Relaxed structures: Ia-3 La2O3(110) on Fd-3m ZnGa2O4(110)

1 cell of La2O3(110) on 2 of ZnGa2O4(110), with [1-1-1] along [1-1-2]; the film is strained by +3.8% and +3.8% in the plane and −3.4% along its normal. The learned potential PET-MAD placed the film on the substrate, for up to three pairs of terminations. DFT then relaxed up to 6 Å on each side of the interface, with the rest of the substrate held and the rest of the film rigid, and the same atoms of each slab alone.

The strained slab of Ia-3 La2O3(110) alone (40 La and 60 O atoms), relaxed in r2SCAN+rVV10:
100
Lattice="5.8848 8.3223 0 -5.8848 8.3223 0 0 0 30.72" pbc="T T F"
O 0.458 2.844 6.534
O 0.523 15.585 6.599
La -0.984 13.79 6.662
O -0.221 7.042 6.811
La -0.965 9.222 6.828
La 5.026 9.277 6.843
O -1.878 11.501 6.924
La -0.891 4.701 6.979
O 3.51 11.073 7.117
O 3.512 7.11 7.161
La -3.825 11.103 8.269
O 0.63 9.474 8.387
La 1.548 7.147 8.52
O -2.441 8.963 8.509
O 0.285 13.383 8.49
La -4.218 7.138 8.615
O 0.662 4.831 8.73
O -2.5 5.334 8.698
O 0.341 0.969 8.799
La 2.013 11.587 8.806
O 3.355 7.029 10.296
La -0.937 9.551 10.391
O -2.546 11.488 10.361
O 3.717 11.163 10.49
La -0.985 5.08 10.581
O 0.211 7.318 10.645
La -1.002 13.414 10.586
La 4.86 8.943 10.774
O 0.534 11.4 10.848
O 0.572 15.308 10.778
O -2.646 5.329 12.336
La 1.954 6.878 12.295
O -2.247 9.193 12.345
O 0.522 1.229 12.531
O 0.521 4.776 12.469
La -3.61 11.315 12.498
La 2.333 11.317 12.5
O 3.636 5.143 12.654
La -3.921 7.441 12.699
O 3.242 9.001 12.661
O 0.529 11.212 14.144
La -1.022 5.366 14.232
O 0.572 7.335 14.233
O 0.209 15.336 14.331
La -0.99 9.243 14.433
La 4.893 9.247 14.434
O -2.197 3.158 14.54
O -2.552 11.155 14.64
La -0.958 13.118 14.64
O -2.514 7.284 14.726
O 0.661 1.164 16.21
O 0.259 5.019 16.219
La 1.938 11.047 16.171
O 3.382 8.941 16.34
O 3.375 5.39 16.402
La -4.318 7.171 16.369
La 1.633 7.175 16.373
O 0.266 9.302 16.527
O 0.66 13.162 16.535
La 1.951 3.287 16.573
O -2.51 7.045 18.019
La 4.937 9.535 18.101
O 3.329 11.492 18.106
O -2.194 11.172 18.205
La -0.988 5.083 18.309
La -0.991 13.401 18.309
O 0.205 15.637 18.412
O 0.577 6.999 18.507
La -1.034 8.951 18.513
O 0.529 3.122 18.597
La -3.911 6.889 20.025
O 3.225 5.34 20.062
O 3.615 9.167 20.082
O 0.542 9.549 20.223
La -3.554 11.288 20.208
La 2.26 11.329 20.208
O 0.518 13.072 20.178
O -2.221 5.14 20.397
La 1.944 7.465 20.376
O -2.629 9.015 20.364
O 0.519 2.784 21.893
O 0.512 15.626 21.897
La -1.065 13.622 21.973
O 0.229 7.071 22.107
La 4.853 9.207 22.23
La -0.989 9.343 22.266
O -2.238 11.482 22.258
O 3.306 11.174 22.391
La -0.972 4.837 22.463
O 3.298 7.237 22.572
O -2.737 8.862 23.669
La 1.811 2.632 23.793
O 0.375 13.203 23.751
O -2.64 5.342 23.941
La -4.252 7.184 23.914
O 0.89 9.49 23.864
La 1.519 7.15 23.974
O 0.964 4.915 24.052
La 1.914 11.677 24.137
O 0.28 0.88 24.152

The interface (56 Ga, 40 La, 172 O and 28 Zn atoms), relaxed in r2SCAN+rVV10:
296
Lattice="5.8848 8.3223 0 -5.8848 8.3223 0 0 0 53.76" pbc="T T F"
O -2.932 4.869 6.776
O 2.953 4.869 6.776
O -2.941 9.611 7.156
O 2.944 9.611 7.156
Ga -2.938 11.501 7.199
Ga 2.947 11.501 7.199
Zn -2.941 6.181 8.17
Zn 2.944 6.181 8.17
O -1.549 2.924 8.531
O 1.551 2.928 8.525
O -4.457 7.407 8.48
O -1.426 7.407 8.481
O 1.428 7.407 8.48
O 4.459 7.407 8.481
O -1.549 11.247 8.531
O 1.551 11.251 8.525
Ga -4.28 9.238 8.558
Ga -1.603 9.236 8.561
Ga 1.605 9.238 8.558
Ga 4.281 9.236 8.561
Zn 0 3.943 8.783
Zn -0.001 12.266 8.783
O 0.002 0.962 9.665
Ga 0.002 7.223 9.738
O 0.002 9.284 9.665
Ga 0.002 15.546 9.738
O -2.942 9.487 9.93
O 2.943 9.487 9.93
O -2.943 5.07 10.041
O 2.942 5.07 10.041
Ga -2.943 11.447 10.011
Ga 2.942 11.447 10.011
O 0 5.299 10.053
O 0 13.621 10.053
Zn 0 2.032 11.376
O -1.577 3.221 11.412
O 1.576 3.222 11.412
Ga -1.485 5.237 11.393
Ga 1.485 5.237 11.393
O -4.575 7.183 11.377
O -1.311 7.184 11.379
O 1.31 7.183 11.377
O 4.574 7.184 11.379
Zn 0 10.354 11.376
O -1.577 11.543 11.412
O 1.576 11.544 11.412
Ga -1.485 13.56 11.393
Ga 1.485 13.559 11.393
Zn -2.942 8.228 11.452
Zn 2.942 8.228 11.452
O -2.942 5.106 12.722
O 2.942 5.106 12.722
O 0 5.296 12.722
O 0 13.619 12.722
Ga 0 7.282 12.857
Ga -2.942 11.443 12.857
Ga 2.942 11.443 12.857
Ga 0 15.604 12.857
O 0 0.945 12.991
O 0 9.268 12.991
O -2.942 9.458 12.991
O 2.942 9.458 12.991
O -1.605 3.026 14.328
O 1.605 3.026 14.328
Zn 0 4.161 14.328
Zn -2.942 6.242 14.328
Zn 2.942 6.242 14.328
O -4.548 7.377 14.328
O -1.337 7.377 14.328
O 1.337 7.377 14.328
O 4.548 7.377 14.328
Ga -4.414 9.363 14.328
Ga -1.471 9.363 14.328
Ga 1.471 9.363 14.328
Ga 4.414 9.363 14.328
O -1.605 11.348 14.328
O 1.606 11.348 14.328
Zn 0 12.483 14.328
O 0 0.945 15.665
O 0 9.268 15.665
O -2.942 9.458 15.665
O 2.942 9.458 15.665
Ga 0 7.282 15.799
Ga -2.942 11.443 15.799
Ga 2.942 11.443 15.799
Ga 0 15.604 15.799
O -2.942 5.106 15.933
O 2.942 5.106 15.933
O 0 5.296 15.933
O 0 13.619 15.933
Zn 0 2.081 17.27
O -1.605 3.216 17.27
O 1.605 3.216 17.27
Ga -1.471 5.202 17.27
Ga 1.471 5.202 17.27
O -4.548 7.187 17.27
O -1.337 7.187 17.27
O 1.337 7.187 17.27
O 4.548 7.187 17.27
Zn -2.942 8.322 17.27
Zn 2.942 8.322 17.27
Zn 0 10.403 17.27
O -1.605 11.538 17.27
O 1.605 11.538 17.27
Ga -1.471 13.524 17.27
Ga 1.471 13.524 17.27
O -2.942 5.106 18.607
O 2.942 5.106 18.607
O 0 5.296 18.607
O 0 13.619 18.607
Ga 0 7.282 18.741
Ga -2.942 11.443 18.741
Ga 2.942 11.443 18.741
Ga 0 15.604 18.741
O 0 0.945 18.876
O 0 9.268 18.876
O -2.942 9.458 18.876
O 2.942 9.458 18.876
O -1.605 3.026 20.213
O 1.605 3.026 20.213
Zn 0 4.161 20.213
Zn -2.942 6.242 20.213
Zn 2.942 6.242 20.213
O -4.548 7.377 20.213
O -1.337 7.377 20.213
O 1.337 7.377 20.213
O 4.548 7.377 20.213
Ga -4.414 9.363 20.213
Ga -1.471 9.363 20.213
Ga 1.471 9.363 20.213
Ga 4.414 9.363 20.213
O -1.605 11.348 20.213
O 1.606 11.348 20.213
Zn 0 12.483 20.213
O 0 0.945 21.549
O 0 9.268 21.549
O -2.942 9.458 21.549
O 2.942 9.458 21.549
Ga 0 7.282 21.684
Ga -2.942 11.443 21.684
Ga 2.942 11.443 21.684
Ga 0 15.604 21.684
O -2.942 5.106 21.818
O 2.942 5.106 21.818
O 0 5.296 21.818
O 0 13.619 21.818
Zn 0.009 2.071 23.136
Ga -1.482 5.222 23.137
Ga 1.483 5.224 23.136
O 1.313 7.175 23.149
Zn -2.944 8.243 23.092
Zn 2.941 8.231 23.073
O -1.584 11.554 23.133
Ga -1.472 13.547 23.147
Ga 1.477 13.542 23.145
O -1.592 3.226 23.154
O 1.599 3.232 23.156
O -4.571 7.174 23.153
O -1.315 7.176 23.154
O 4.579 7.181 23.164
Zn 0.004 10.384 23.154
O 1.588 11.553 23.154
O -2.945 5.093 24.482
O 2.944 5.09 24.472
O 0.002 5.276 24.478
O 0.008 13.599 24.508
O -2.945 9.51 24.594
O 2.925 9.515 24.565
Ga -2.915 11.473 24.593
Ga 2.924 11.487 24.619
O 0.051 1.011 24.83
Ga 0.005 7.219 24.76
O 0.023 9.304 24.838
Ga 0.036 15.546 24.77
Zn -0.03 3.878 25.714
Ga -1.577 9.261 25.931
Ga 4.306 9.273 25.854
Zn -0.009 12.266 25.855
O -4.457 7.425 26.023
O -1.379 7.421 26.025
O 1.42 7.39 26.005
O 4.533 7.455 26.036
Ga -4.245 9.248 25.988
Ga 1.614 9.223 25.954
O -1.578 11.25 26.047
O -1.585 2.906 26.081
O 1.565 2.953 26.12
Zn -2.933 6.246 26.206
Zn 2.982 6.26 26.171
O 1.562 11.232 26.151
O 2.991 9.414 27.289
O -2.864 9.497 27.338
O -2.818 4.914 27.525
O 3.292 4.992 27.524
Ga -3.017 11.517 27.528
Ga 2.901 11.402 27.605
O -3.319 11.358 29.327
La 4.391 8.808 29.394
O 3.192 11.18 29.416
La -1.9 5.32 29.669
La -1.729 13.532 29.726
O -0.14 15.27 29.736
O -2.451 7.452 29.838
La -1.619 9.59 29.828
O -0.316 11.655 29.812
O 2.911 7.407 30.042
O -0.183 1.169 31.225
O -0.101 5.036 31.157
La -4.408 7.5 31.248
La 1.38 11.308 31.349
O 0.221 9.134 31.385
La 1.359 3.102 31.453
O -3.284 5.194 31.537
La 1.358 6.957 31.703
O -2.937 9.582 31.749
O 2.922 4.931 31.762
La -1.55 4.817 33.241
O -0.185 11.606 33.222
O 0.183 15.473 33.252
La -1.134 9.313 33.425
La 4.663 9.267 33.405
O 2.935 11.042 33.36
O 2.931 7.519 33.493
O 0.128 3.115 33.564
O -0.268 6.961 33.596
La -1.519 13.718 33.62
O -2.909 5.283 35.145
O -2.952 9.161 35.055
La 1.382 11.637 35.143
O 2.613 4.962 35.242
La -4.472 7.191 35.344
La 1.412 7.195 35.346
O 0.207 9.429 35.451
O -0.149 0.781 35.551
La 1.446 2.744 35.551
O -0.11 13.555 35.637
O 3.064 7.435 37.121
La -1.543 8.996 37.083
O 2.663 11.29 37.13
O -0.106 3.339 37.313
La -1.848 5.124 37.284
O -0.099 6.89 37.252
La -1.914 13.442 37.28
O -3.215 7.251 37.438
O -2.822 11.11 37.446
La 4.354 9.558 37.484
O -0.107 13.316 38.93
La 1.456 7.484 39.012
O -0.152 9.441 39.017
O 0.21 0.799 39.116
La 1.413 3.027 39.22
La 1.415 11.354 39.22
O 2.608 5.263 39.323
O -2.905 4.948 39.419
La -4.515 6.899 39.424
O 2.932 9.393 39.508
O -0.242 3.277 40.992
O 0.156 7.142 41.001
La -1.528 13.149 40.951
O -2.96 11.047 41.126
O -2.959 7.499 41.187
La -1.206 9.263 41.154
La 4.737 9.266 41.156
O 0.154 11.414 41.31
O -0.239 15.272 41.317
La -1.518 5.39 41.356
O 2.943 9.187 42.785
La 1.377 3.32 42.872
O 2.968 5.286 42.857
O -3.256 4.952 42.997
O 0.24 1.098 43.143
La -4.459 7.186 43.059
La 1.414 7.177 43.051
La 1.485 11.049 43.227
O -0.118 5.246 43.342
O -0.122 9.11 43.28
La 4.43 9.005 44.837
O -3.151 11.307 44.842
O -2.82 7.443 44.897
O -0.097 15.257 44.939
La -1.813 13.447 45.016
La -1.906 5.136 45.127
O 2.679 7.21 45.139
O -0.025 11.636 45.134
O 3.017 11.104 45.25
La -1.402 9.472 45.372
O 0.035 1.209 46.505
O 0.026 5.186 46.479
La -4.362 7.57 46.649
La 1.555 2.985 46.815
O -3.672 5.228 46.841
O 0.521 9.118 46.755
La 1.445 11.379 46.82
O 2.914 5.003 47.015
La 1.445 6.816 47.002
O -3.007 9.425 47.086

The strained slab of Ia-3 La2O3(110) alone (40 La and 60 O atoms), relaxed in r2SCAN+rVV10:
100
Lattice="5.8848 8.3223 0 -5.8848 8.3223 0 0 0 30.72" pbc="T T F"
O -3.186 11.384 6.534
La 4.312 8.899 6.593
O -2.505 7.356 6.673
La -1.961 5.108 6.757
La -1.856 13.403 6.773
O -0.252 15.258 6.761
O 2.776 7.366 6.921
La -1.651 9.643 6.91
O 3.305 11.099 6.871
O -0.342 11.727 7.024
O -0.168 5.025 8.152
La -4.431 7.441 8.232
O -0.152 1.096 8.312
O 0.194 9.117 8.448
La 1.42 11.26 8.445
La 1.381 3.058 8.473
O -3.258 5.205 8.594
La 1.338 6.953 8.734
O 2.925 4.957 8.803
O -2.95 9.485 8.803
La -1.529 4.799 10.319
O -0.215 11.58 10.346
O 0.208 15.445 10.306
O 2.929 7.533 10.511
La -1.133 9.296 10.5
La 4.687 9.259 10.494
O 2.959 11.038 10.477
O 0.144 3.109 10.629
O -0.243 6.932 10.654
La -1.494 13.704 10.682
O -2.94 9.156 12.12
O -2.898 5.279 12.209
La 1.394 11.632 12.207
O 2.625 4.957 12.307
La -4.46 7.186 12.409
La 1.424 7.191 12.41
O 0.219 9.425 12.515
O -0.137 0.776 12.616
La 1.458 2.74 12.616
O -0.098 13.55 12.702
La -1.531 8.991 14.147
O 3.076 7.43 14.186
O 2.675 11.285 14.195
La -1.836 5.119 14.349
O -0.087 6.885 14.316
La -1.902 13.437 14.345
O -0.094 3.334 14.378
O -3.203 7.246 14.502
La 4.366 9.553 14.549
O -2.81 11.105 14.511
O -0.095 13.311 15.995
La 1.468 7.479 16.076
O -0.14 9.436 16.082
O 0.222 0.794 16.181
La 1.425 3.022 16.285
La 1.428 11.349 16.285
O 2.62 5.258 16.388
O -2.893 4.943 16.483
La -4.503 6.895 16.489
O 2.944 9.389 16.573
La -1.516 13.144 18.016
O -0.23 3.272 18.057
O 0.168 7.137 18.066
La -1.194 9.258 18.219
La 4.749 9.261 18.221
O -2.948 11.042 18.191
O -2.947 7.495 18.252
La -1.506 5.385 18.42
O 0.166 11.409 18.375
O -0.227 15.267 18.382
O 2.955 9.182 19.849
La 1.389 3.315 19.937
O 2.98 5.282 19.922
O -3.244 4.948 20.061
La -4.447 7.181 20.124
La 1.426 7.173 20.116
O 0.252 1.094 20.208
O -0.11 9.105 20.345
La 1.497 11.044 20.292
O -0.106 5.241 20.407
La 4.442 9.001 21.902
O -3.139 11.303 21.907
O -2.808 7.438 21.961
O -0.085 15.252 22.004
La -1.801 13.443 22.081
La -1.894 5.131 22.192
O 2.691 7.205 22.204
O -0.013 11.631 22.199
O 3.029 11.099 22.315
La -1.39 9.467 22.436
O 0.038 5.182 23.544
O 0.048 1.205 23.57
La -4.35 7.565 23.713
O 0.533 9.113 23.819
La 1.567 2.98 23.88
O -3.66 5.223 23.906
La 1.457 11.374 23.885
O 2.926 4.999 24.08
La 1.457 6.811 24.067
O -2.995 9.421 24.151
